Relaxed surfaces of Co2FeGa (Fm-3m)

Miller indices refer to the conventional cell with roughly a = 5.7 Å. A slab's termination, or an adsorbate's site, needn't be the most stable one. Unless it was free, the lattice is the bulk crystal's, which may come from another functional.

A (210) slab (36 Co, 18 Fe and 18 Ga atoms, net moment 103.7 μB), relaxed in r2SCAN:
72
Lattice="5.6713 0 0 0 12.6815 0 0 0 25.5534" pbc="T T F"
Co 1.314 2.134 7.165
Co 4.357 2.134 7.165
Ga 0 0.093 7.605
Ga 2.836 6.285 7.703
Fe 2.836 0.132 7.786
Fe 0 6.236 7.775
Co 1.42 4.367 8.239
Co 4.251 4.367 8.239
Co 1.401 10.863 8.333
Co 4.27 10.863 8.333
Ga 0 8.895 8.833
Ga 2.836 2.541 9.039
Fe 2.836 8.929 8.962
Fe 0 2.527 9.063
Co 1.403 6.987 9.523
Co 4.268 6.987 9.523
Co 1.417 0.63 9.63
Co 4.254 0.63 9.63
Ga 0 5.054 10.216
Fe 2.836 5.058 10.217
Fe 0 11.422 10.252
Ga 2.836 11.414 10.263
Co 1.415 9.501 10.824
Co 4.257 9.501 10.824
Co 1.417 3.174 10.904
Co 4.255 3.174 10.904
Fe 0 7.616 11.477
Ga 2.836 7.599 11.47
Ga 0 1.264 11.557
Fe 2.836 1.265 11.551
Co 1.42 5.704 12.099
Co 4.252 5.704 12.099
Co 1.421 12.048 12.175
Co 4.25 12.048 12.175
Fe 0 3.804 12.777
Ga 2.836 3.804 12.777
Ga 0 10.145 12.777
Fe 2.836 10.145 12.777
Co 1.421 8.243 13.379
Co 4.25 8.243 13.379
Co 1.42 1.905 13.455
Co 4.252 1.905 13.455
Ga 0 6.345 13.997
Fe 2.836 6.344 14.003
Ga 2.836 0.01 14.083
Fe 0 12.674 14.076
Co 1.417 4.435 14.65
Co 4.255 4.435 14.65
Co 1.415 10.789 14.73
Co 4.257 10.789 14.73
Ga 0 2.555 15.337
Fe 2.836 2.551 15.336
Fe 0 8.868 15.301
Ga 2.836 8.877 15.29
Co 1.417 6.979 15.923
Co 4.254 6.979 15.923
Co 1.403 0.622 16.031
Co 4.268 0.622 16.031
Fe 0 5.082 16.49
Ga 2.836 5.068 16.515
Fe 2.836 11.361 16.592
Ga 0 11.395 16.72
Co 1.401 9.427 17.221
Co 4.27 9.427 17.221
Co 1.42 3.242 17.315
Co 4.251 3.242 17.315
Fe 0 1.373 17.778
Fe 2.836 7.477 17.768
Ga 2.836 1.324 17.851
Ga 0 7.516 17.948
Co 1.314 5.475 18.388
Co 4.357 5.475 18.388
